Relaxed structures from a DFT study of SiH2(NMe2)2 adsorbed on fluorinated α-Al2O3(0001), with 15.3 bridging F per nm²

They can include metastable forms and reference structures, such as a clean host or a free molecule. Learned potentials proposed many of the starting structures, and made any amorphous part.

A slab (Al42C4F42H14N2O42Si), relaxed in r2SCAN+rVV10 with the first 28 atoms held:
147
Lattice="12.5758 0 0 -6.2879 10.891 0 0 0 27" pbc="T T F"
F 10.91 0.639 5
F 1.387 1.123 5.001
F 3.873 1.349 5.001
F 6.419 2.195 5.001
F 9.472 2.679 5
F -0.618 2.905 5
F 1.928 3.751 5
F 4.981 4.235 5
F 7.466 4.461 5
F -2.563 5.307 5
F 0.489 5.791 5
F 2.975 6.017 5
F 5.521 6.863 5
F -4.002 7.347 5
F -1.516 7.573 5
F 1.03 8.419 5.001
F 4.082 8.903 5
F 6.568 9.129 5
F -3.462 9.975 5
F -0.409 10.459 5
F 2.077 10.684 5
Al 5.391 1.038 5.824
Al 0.899 2.593 5.824
Al 8.984 4.149 5.824
Al 4.492 5.705 5.824
Al 0.001 7.261 5.824
Al -4.49 8.817 5.824
Al 3.594 10.373 5.824
Al 2.696 0.519 6.153
Al 10.78 2.075 6.152
Al 6.289 3.631 6.153
Al 1.797 5.187 6.153
Al -2.694 6.742 6.152
Al 5.39 8.298 6.152
Al 0.9 9.854 6.153
O 4.28 0.077 7.066
O 6.778 0.557 7.065
O 9.605 0.925 7.065
O -0.212 1.631 7.066
O 2.287 2.112 7.066
O 5.113 2.48 7.066
O 7.873 3.188 7.066
O 10.371 3.668 7.066
O 0.622 4.035 7.065
O 3.381 4.744 7.066
O 5.88 5.223 7.065
O 8.707 5.592 7.066
O -1.111 6.3 7.065
O 1.389 6.78 7.067
O 4.215 7.147 7.067
O 6.976 7.856 7.065
O -3.102 8.336 7.066
O -0.276 8.704 7.066
O 2.484 9.411 7.067
O 4.982 9.891 7.065
O -4.767 10.259 7.066
Al 0.001 0 7.88
Al 8.086 1.556 7.88
Al 3.593 3.113 7.881
Al -0.897 4.668 7.88
Al 7.187 6.223 7.88
Al 2.696 7.78 7.89
Al -1.795 9.336 7.88
Al 5.39 1.039 8.425
Al 0.898 2.593 8.425
Al 8.983 4.149 8.426
Al 4.491 5.706 8.427
Al 0.002 7.26 8.426
Al -4.489 8.816 8.425
Al 3.593 10.371 8.425
O 8.36 0.116 9.238
O 11.188 0.482 9.242
O 1.113 0.961 9.243
O 3.87 1.669 9.243
O 6.696 2.04 9.242
O 9.197 2.517 9.243
O -0.623 3.222 9.241
O 2.205 3.593 9.24
O 4.706 4.074 9.242
O 7.464 4.78 9.242
O -2.286 5.149 9.243
O 0.211 5.626 9.238
O 2.972 6.337 9.245
O 5.803 6.706 9.239
O 8.301 7.185 9.242
O -1.519 7.892 9.242
O 1.308 8.261 9.243
O 3.807 8.741 9.243
O 6.566 9.448 9.24
O -3.184 9.818 9.243
O -0.685 10.297 9.24
Al 2.696 0.519 10.163
Al 10.779 2.073 10.162
Al 6.288 3.632 10.164
Al 1.795 5.186 10.159
Al -2.693 6.742 10.163
Al 5.391 8.297 10.157
Al 0.9 9.855 10.154
Al 0.002 0 10.474
Al 8.084 1.557 10.474
Al 3.593 3.114 10.477
Al -0.898 4.665 10.475
Al 7.188 6.224 10.476
Al 2.696 7.778 10.499
Al -1.795 9.335 10.475
F 7.055 0.402 11.31
F 9.597 1.241 11.312
F -0.487 1.466 11.313
F 2.566 1.957 11.312
F 5.107 2.801 11.312
F 7.599 3.024 11.312
F -1.927 3.511 11.312
F 0.616 4.348 11.307
F 3.106 4.583 11.307
F 6.16 5.07 11.311
F 8.702 5.912 11.312
F -1.382 6.134 11.312
F 1.644 6.621 11.297
F 4.224 7.458 11.299
F 6.705 7.694 11.309
F -2.821 8.18 11.313
F -0.279 9.023 11.309
F 2.215 9.267 11.297
F 5.262 9.735 11.31
F -4.772 10.578 11.312
F -2.281 10.803 11.312
H 3.552 9.731 13.518
H 1.165 9.275 13.636
H 4.33 5.928 13.741
H 1.871 5.46 13.918
H 4.704 8.458 13.939
H 0.604 7.649 14.043
N 2.689 7.876 14.002
C 3.726 8.878 14.183
C 1.361 8.403 14.269
Si 3.039 6.231 14.405
H 3.765 9.263 15.214
H 1.233 8.72 15.315
N 3.25 5.775 16.048
H 5.322 6.079 16.038
H 1.214 5.399 16.362
C 4.503 5.96 16.749
C 2.126 5.568 16.937
H 4.727 5.089 17.377
H 4.49 6.843 17.404
H 2.291 4.688 17.571
H 1.955 6.426 17.602

A slab (Al42C4F42H14N2O42Si), relaxed in r2SCAN+rVV10 with the first 28 atoms held:
147
Lattice="12.5758 0 0 -6.2879 10.891 0 0 0 27" pbc="T T F"
F 10.91 0.639 5
F 1.387 1.123 5.001
F 3.873 1.349 5.001
F 6.419 2.195 5.001
F 9.472 2.679 5
F -0.618 2.905 5
F 1.928 3.751 5
F 4.981 4.235 5
F 7.466 4.461 5
F -2.563 5.307 5
F 0.489 5.791 5
F 2.975 6.017 5
F 5.521 6.863 5
F -4.002 7.347 5
F -1.516 7.573 5
F 1.03 8.419 5.001
F 4.082 8.903 5
F 6.568 9.129 5
F -3.462 9.975 5
F -0.409 10.459 5
F 2.077 10.684 5
Al 5.391 1.038 5.824
Al 0.899 2.593 5.824
Al 8.984 4.149 5.824
Al 4.492 5.705 5.824
Al 0.001 7.261 5.824
Al -4.49 8.817 5.824
Al 3.594 10.373 5.824
Al 2.696 0.519 6.153
Al 10.78 2.075 6.152
Al 6.288 3.631 6.153
Al 1.798 5.186 6.153
Al -2.694 6.742 6.152
Al 5.39 8.298 6.152
Al 0.899 9.854 6.152
O 4.28 0.076 7.066
O 6.779 0.556 7.065
O 9.605 0.924 7.066
O -0.212 1.632 7.065
O 2.287 2.112 7.066
O 5.113 2.48 7.066
O 7.874 3.188 7.065
O 10.372 3.668 7.065
O 0.622 4.036 7.065
O 3.382 4.744 7.066
O 5.88 5.224 7.065
O 8.707 5.592 7.065
O -1.11 6.3 7.065
O 1.388 6.78 7.065
O 4.216 7.148 7.065
O 6.975 7.855 7.065
O -3.103 8.335 7.065
O -0.277 8.704 7.066
O 2.483 9.412 7.066
O 4.982 9.891 7.065
O -4.768 10.258 7.065
Al 0.001 0 7.879
Al 8.085 1.556 7.879
Al 3.594 3.112 7.887
Al -0.897 4.668 7.88
Al 7.187 6.223 7.879
Al 2.696 7.779 7.88
Al -1.796 9.335 7.879
Al 5.39 1.038 8.425
Al 0.9 2.594 8.425
Al 8.985 4.149 8.424
Al 4.491 5.704 8.425
Al 0.001 7.262 8.425
Al -4.492 8.816 8.424
Al 3.594 10.372 8.425
O 8.362 0.113 9.242
O 11.188 0.482 9.242
O 1.11 0.958 9.237
O 3.871 1.668 9.241
O 6.701 2.038 9.238
O 9.199 2.517 9.241
O -0.621 3.224 9.241
O 2.206 3.594 9.241
O 4.706 4.072 9.24
O 7.465 4.78 9.238
O -2.285 5.15 9.241
O 0.213 5.629 9.239
O 2.97 6.34 9.236
O 5.799 6.705 9.241
O 8.299 7.184 9.241
O -1.519 7.892 9.241
O 1.306 8.264 9.24
O 3.807 8.741 9.242
O 6.564 9.446 9.241
O -3.184 9.817 9.24
O -0.684 10.297 9.242
Al 2.694 0.519 10.153
Al 10.781 2.075 10.161
Al 6.289 3.63 10.155
Al 1.797 5.188 10.157
Al -2.694 6.742 10.161
Al 5.389 8.296 10.162
Al 0.899 9.855 10.162
Al 8.086 1.556 10.474
Al 3.594 3.112 10.492
Al -0.895 4.668 10.475
Al 7.187 6.223 10.474
Al 2.694 7.78 10.475
Al -1.797 9.336 10.474
Al -6.288 10.889 10.473
F 7.056 0.404 11.311
F 9.601 1.243 11.311
F -0.483 1.467 11.311
F 2.549 1.952 11.293
F 5.119 2.789 11.297
F 7.602 3.025 11.309
F -1.923 3.512 11.312
F 0.62 4.354 11.309
F 3.115 4.598 11.291
F 6.161 5.065 11.306
F 8.701 5.91 11.31
F -1.383 6.136 11.31
F 1.662 6.627 11.305
F 4.208 7.465 11.309
F 6.7 7.69 11.31
F -2.824 8.181 11.31
F -0.283 9.025 11.312
F 2.208 9.249 11.31
F 5.26 9.736 11.311
F -4.773 10.575 11.308
F -2.285 10.804 11.311
H 4.783 1.308 13.594
H 2.337 1.233 13.741
H 4.695 5.177 13.668
H 2.198 5.101 13.942
H 5.624 2.804 14.016
H 1.445 2.707 14.132
N 3.53 2.932 14.064
C 4.76 2.181 14.257
C 2.349 2.137 14.358
Si 3.527 4.628 14.396
H 4.873 1.819 15.29
H 2.304 1.819 15.411
H 5.783 5.395 15.888
N 3.703 5.193 16.009
H 1.654 5.085 16.422
C 4.996 5.35 16.642
C 2.605 5.167 16.951
H 5.031 6.28 17.223
H 5.229 4.523 17.328
H 2.581 6.09 17.544
H 2.676 4.325 17.654

A slab (Al42C4F42H14N2O42Si), relaxed in r2SCAN+rVV10 with the first 28 atoms held:
147
Lattice="12.5758 0 0 -6.2879 10.891 0 0 0 27" pbc="T T F"
F 10.91 0.639 5
F 1.387 1.123 5.001
F 3.873 1.349 5.001
F 6.419 2.195 5.001
F 9.472 2.679 5
F -0.618 2.905 5
F 1.928 3.751 5
F 4.981 4.235 5
F 7.466 4.461 5
F -2.563 5.307 5
F 0.489 5.791 5
F 2.975 6.017 5
F 5.521 6.863 5
F -4.002 7.347 5
F -1.516 7.573 5
F 1.03 8.419 5.001
F 4.082 8.903 5
F 6.568 9.129 5
F -3.462 9.975 5
F -0.409 10.459 5
F 2.077 10.684 5
Al 5.391 1.038 5.824
Al 0.899 2.593 5.824
Al 8.984 4.149 5.824
Al 4.492 5.705 5.824
Al 0.001 7.261 5.824
Al -4.49 8.817 5.824
Al 3.594 10.373 5.824
Al 2.696 0.519 6.153
Al 10.78 2.075 6.152
Al 6.288 3.631 6.153
Al 1.798 5.186 6.152
Al -2.694 6.742 6.152
Al 5.39 8.298 6.152
Al 0.899 9.854 6.152
O 4.28 0.076 7.066
O 6.778 0.556 7.066
O 9.605 0.924 7.066
O -0.212 1.632 7.065
O 2.287 2.112 7.067
O 5.113 2.48 7.066
O 7.873 3.188 7.066
O 10.371 3.668 7.066
O 0.622 4.036 7.065
O 3.382 4.744 7.066
O 5.88 5.224 7.066
O 8.707 5.591 7.065
O -1.11 6.3 7.065
O 1.388 6.78 7.065
O 4.216 7.148 7.065
O 6.975 7.855 7.066
O -3.103 8.335 7.065
O -0.277 8.704 7.065
O 2.484 9.412 7.066
O 4.982 9.892 7.066
O -4.768 10.258 7.065
Al 0.001 0 7.879
Al 8.085 1.556 7.88
Al 3.594 3.112 7.888
Al -0.897 4.668 7.88
Al 7.187 6.223 7.88
Al 2.696 7.779 7.88
Al -1.796 9.335 7.879
Al 5.39 1.039 8.426
Al 0.9 2.593 8.425
Al 8.984 4.149 8.425
Al 4.492 5.704 8.426
Al 0.001 7.262 8.425
Al -4.492 8.815 8.425
Al 3.594 10.372 8.426
O 8.362 0.113 9.242
O 11.188 0.482 9.242
O 1.11 0.958 9.238
O 3.871 1.669 9.242
O 6.699 2.038 9.241
O 9.198 2.517 9.242
O -0.621 3.224 9.242
O 2.205 3.594 9.242
O 4.706 4.072 9.242
O 7.464 4.78 9.24
O -2.285 5.149 9.242
O 0.213 5.629 9.239
O 2.97 6.341 9.236
O 5.799 6.705 9.241
O 8.299 7.184 9.242
O -1.52 7.891 9.242
O 1.306 8.264 9.24
O 3.807 8.742 9.243
O 6.564 9.446 9.242
O -3.184 9.816 9.24
O -0.685 10.297 9.242
Al 2.695 0.518 10.153
Al 10.781 2.074 10.163
Al 6.287 3.63 10.161
Al 1.797 5.19 10.156
Al -2.694 6.741 10.162
Al 5.389 8.296 10.164
Al 0.899 9.855 10.162
Al 8.086 1.557 10.475
Al 3.591 3.114 10.492
Al -0.896 4.667 10.475
Al 7.187 6.223 10.476
Al 2.694 7.78 10.476
Al -1.796 9.334 10.474
Al -6.288 10.889 10.474
F 7.056 0.403 11.312
F 9.6 1.244 11.312
F -0.483 1.466 11.312
F 2.552 1.95 11.296
F 5.112 2.794 11.31
F 7.6 3.024 11.312
F -1.922 3.512 11.313
F 0.62 4.355 11.31
F 3.116 4.604 11.288
F 6.159 5.067 11.307
F 8.702 5.91 11.311
F -1.383 6.135 11.311
F 1.657 6.629 11.302
F 4.208 7.464 11.311
F 6.701 7.691 11.311
F -2.824 8.18 11.311
F -0.282 9.024 11.312
F 2.209 9.249 11.311
F 5.26 9.735 11.312
F -4.772 10.576 11.309
F -2.284 10.803 11.309
H 3.862 1.171 13.609
H 1.495 1.829 13.577
H 4.886 4.894 13.767
H 2.462 5.539 13.9
H 1.052 3.476 14.038
H 5.078 2.352 14.109
N 3.11 3.08 14.071
C 4.06 2.003 14.294
C 1.735 2.653 14.257
Si 3.571 4.705 14.424
H 4.013 1.606 15.319
H 1.537 2.304 15.282
N 3.804 5.211 16.049
H 5.849 4.764 16.067
H 1.796 5.734 16.332
C 5.036 4.959 16.767
C 2.689 5.518 16.921
H 4.956 4.097 17.446
H 5.315 5.83 17.374
H 2.909 6.401 17.534
H 2.453 4.692 17.607

A slab (Al42C4F42H14N2O42Si), relaxed in r2SCAN+rVV10 with the first 28 atoms held:
147
Lattice="12.5758 0 0 -6.2879 10.891 0 0 0 27" pbc="T T F"
F 10.91 0.639 5
F 1.387 1.123 5.001
F 3.873 1.349 5.001
F 6.419 2.195 5.001
F 9.472 2.679 5
F -0.618 2.905 5
F 1.928 3.751 5
F 4.981 4.235 5
F 7.466 4.461 5
F -2.563 5.307 5
F 0.489 5.791 5
F 2.975 6.017 5
F 5.521 6.863 5
F -4.002 7.347 5
F -1.516 7.573 5
F 1.03 8.419 5.001
F 4.082 8.903 5
F 6.568 9.129 5
F -3.462 9.975 5
F -0.409 10.459 5
F 2.077 10.684 5
Al 5.391 1.038 5.824
Al 0.899 2.593 5.824
Al 8.984 4.149 5.824
Al 4.492 5.705 5.824
Al 0.001 7.261 5.824
Al -4.49 8.817 5.824
Al 3.594 10.373 5.824
Al 2.696 0.519 6.153
Al 10.78 2.075 6.152
Al 6.288 3.631 6.153
Al 1.798 5.186 6.152
Al -2.694 6.742 6.152
Al 5.39 8.298 6.152
Al 0.899 9.854 6.152
O 4.28 0.076 7.066
O 6.779 0.556 7.065
O 9.605 0.924 7.066
O -0.212 1.632 7.065
O 2.287 2.112 7.067
O 5.113 2.48 7.066
O 7.874 3.188 7.065
O 10.372 3.668 7.066
O 0.622 4.036 7.065
O 3.382 4.744 7.066
O 5.88 5.224 7.065
O 8.707 5.592 7.065
O -1.11 6.3 7.066
O 1.388 6.78 7.065
O 4.216 7.148 7.065
O 6.975 7.855 7.066
O -3.103 8.335 7.066
O -0.277 8.704 7.066
O 2.483 9.412 7.066
O 4.982 9.891 7.066
O -4.768 10.259 7.066
Al 0.001 0 7.88
Al 8.085 1.556 7.88
Al 3.594 3.113 7.888
Al -0.897 4.668 7.88
Al 7.187 6.223 7.88
Al 2.696 7.779 7.881
Al -1.796 9.336 7.88
Al 5.39 1.039 8.425
Al 0.9 2.594 8.425
Al 8.985 4.149 8.425
Al 4.491 5.704 8.426
Al 0.001 7.262 8.425
Al -4.492 8.816 8.425
Al 3.594 10.372 8.426
O 8.362 0.113 9.243
O 11.188 0.482 9.242
O 1.11 0.958 9.238
O 3.871 1.668 9.242
O 6.701 2.038 9.238
O 9.199 2.517 9.242
O -0.621 3.224 9.242
O 2.206 3.594 9.242
O 4.705 4.073 9.241
O 7.465 4.781 9.24
O -2.285 5.15 9.242
O 0.213 5.629 9.24
O 2.971 6.34 9.238
O 5.799 6.705 9.242
O 8.299 7.185 9.242
O -1.519 7.893 9.243
O 1.306 8.264 9.242
O 3.807 8.741 9.243
O 6.564 9.446 9.242
O -3.184 9.817 9.241
O -0.685 10.298 9.243
Al 2.694 0.52 10.155
Al 10.781 2.075 10.162
Al 6.29 3.63 10.156
Al 1.797 5.188 10.158
Al -2.694 6.742 10.163
Al 5.389 8.297 10.164
Al 0.899 9.855 10.163
Al 8.087 1.557 10.474
Al 3.594 3.112 10.493
Al -0.896 4.668 10.476
Al 7.186 6.223 10.476
Al 2.694 7.78 10.476
Al -1.797 9.337 10.475
Al -6.288 10.889 10.475
F 7.056 0.404 11.312
F 9.601 1.244 11.312
F -0.484 1.467 11.312
F 2.548 1.953 11.294
F 5.121 2.788 11.295
F 7.602 3.025 11.31
F -1.923 3.512 11.313
F 0.619 4.354 11.31
F 3.114 4.597 11.294
F 6.161 5.065 11.308
F 8.701 5.911 11.312
F -1.383 6.136 11.311
F 1.662 6.627 11.306
F 4.208 7.465 11.311
F 6.7 7.69 11.312
F -2.824 8.181 11.312
F -0.283 9.026 11.314
F 2.208 9.249 11.312
F 5.26 9.736 11.312
F -4.773 10.575 11.309
F -2.285 10.805 11.313
H 5.013 1.371 13.598
H 2.587 1.127 13.732
H 4.651 5.238 13.7
H 5.752 2.924 14.004
H 2.169 4.973 13.966
H 1.592 2.528 14.14
N 3.654 2.905 14.068
C 4.935 2.244 14.256
C 2.535 2.024 14.358
Si 3.528 4.593 14.42
H 5.081 1.897 15.29
H 2.518 1.693 15.407
H 5.713 5.534 15.926
N 3.658 5.149 16.04
H 1.626 4.855 16.45
C 4.932 5.405 16.678
C 2.566 5.011 16.981
H 5.236 4.589 17.349
H 4.887 6.324 17.277
H 2.461 5.918 17.59
H 2.712 4.167 17.67

The free adsorbate (C4H14N2Si), relaxed in r2SCAN+rVV10:
21
C4H14N2Si
Si 0.086 -0.768 -0.895
H 1.375 -1.041 -1.574
H -1.089 -1.515 -1.405
C 0.777 1.896 -1.203
N -0.258 0.883 -1.227
C -1.589 1.434 -1.079
H 1.757 1.44 -1.353
H 0.619 2.627 -2.005
H 0.799 2.449 -0.252
H -1.799 2.152 -1.881
H -2.336 0.641 -1.135
H -1.72 1.961 -0.123
C 1.553 -1.125 1.428
N 0.308 -1.323 0.717
C -0.813 -1.565 1.601
H 1.789 -2.002 2.043
H 2.373 -0.979 0.723
H 1.519 -0.253 2.098
H -1.722 -1.739 1.022
H -0.999 -0.722 2.283
H -0.632 -2.453 2.219
